Relaxed surfaces of Bi2MoO5Cl2 (C2/m)

Miller indices refer to the conventional cell with roughly a = 5.5 Å, b = 5.5 Å, c = 22.2 Å, beta = 92.0°. A slab's termination, or an adsorbate's site, needn't be the most stable one. Unless it was free, the lattice is the bulk crystal's, which may come from another functional.

A (001) slab (4 Bi, 4 Cl, 2 Mo and 10 O atoms), relaxed in r2SCAN+rVV10:
20
Lattice="3.8983 0 0 -0.0204 3.8983 0 0 0 34.3798" pbc="T T F"
Cl 2.913 0.98 7.286
O 0.823 1.142 9.543
Mo 2.555 1.336 9.526
O 2.74 3.069 9.543
O 2.862 1.031 11.329
Bi 0.502 3.378 12.257
O 0.671 1.27 13.515
O 2.612 3.221 13.515
Bi 2.582 1.309 14.762
Cl 0.679 3.203 16.092
Cl 2.647 1.244 18.288
Bi 0.744 3.138 19.618
O 0.715 1.226 20.865
O 2.655 3.177 20.865
Bi 2.824 1.069 22.123
O 0.464 3.417 23.051
O 0.586 1.378 24.837
O 2.503 3.305 24.837
Mo 0.771 3.111 24.853
Cl 0.413 3.467 27.094

A (001) slab (4 Bi, 4 Cl, 2 Mo and 10 O atoms), relaxed in r2SCAN+rVV10:
20
Lattice="3.8983 0 0 -0.0204 3.8983 0 0 0 34.5682" pbc="T T F"
Cl 2.64 1.252 7.254
Bi 0.747 3.135 8.621
O 0.715 1.226 9.867
O 2.656 3.177 9.867
Bi 2.824 1.069 11.125
O 0.465 3.415 12.049
O 0.588 1.377 13.837
O 2.504 3.304 13.837
Mo 0.772 3.11 13.852
Cl 0.412 3.468 16.091
Cl 2.363 1.528 18.477
O 0.27 1.692 20.731
Mo 2.002 1.886 20.717
O 2.187 3.619 20.731
O 2.31 1.581 22.519
Bi 3.869 0.029 23.443
O 0.119 1.819 24.702
O 2.059 3.77 24.702
Bi 2.027 1.861 25.948
Cl 0.135 3.744 27.314

A (001) slab (8 Bi, 8 Cl, 4 Mo and 20 O atoms), relaxed in r2SCAN+rVV10 with the first 20 atoms held:
40
Lattice="3.8983 0 0 -0.0204 3.8983 0 0 0 56.562" pbc="T T F"
Cl 2.647 1.244 18.287
Bi 0.744 3.138 19.617
O 0.714 1.226 20.863
O 2.655 3.177 20.863
Bi 2.824 1.069 22.122
O 0.464 3.416 23.048
O 0.588 1.377 24.835
O 2.504 3.303 24.835
Mo 0.772 3.11 24.85
Cl 0.411 3.469 27.09
Cl 2.363 1.527 29.472
O 0.271 1.693 31.727
Mo 2.003 1.886 31.712
O 2.187 3.619 31.727
O 2.31 1.58 33.514
Bi 3.869 0.029 34.44
O 0.119 1.819 35.699
O 2.06 3.77 35.699
Bi 2.031 1.858 36.945
Cl 0.127 3.752 38.275
Cl 2.913 0.98 7.286
O 0.823 1.142 9.543
Mo 2.555 1.336 9.526
O 2.74 3.069 9.543
O 2.862 1.031 11.329
Bi 0.502 3.378 12.257
O 0.671 1.27 13.515
O 2.612 3.221 13.515
Bi 2.582 1.309 14.762
Cl 0.679 3.203 16.092
Cl 2.096 1.793 40.47
Bi 0.192 3.687 41.8
O 0.163 1.775 43.047
O 2.104 3.726 43.047
Bi 2.272 1.618 44.305
O 3.831 0.067 45.233
O 0.035 1.927 47.019
Mo 0.22 3.66 47.035
O 1.951 3.854 47.019
Cl 3.78 0.118 49.276
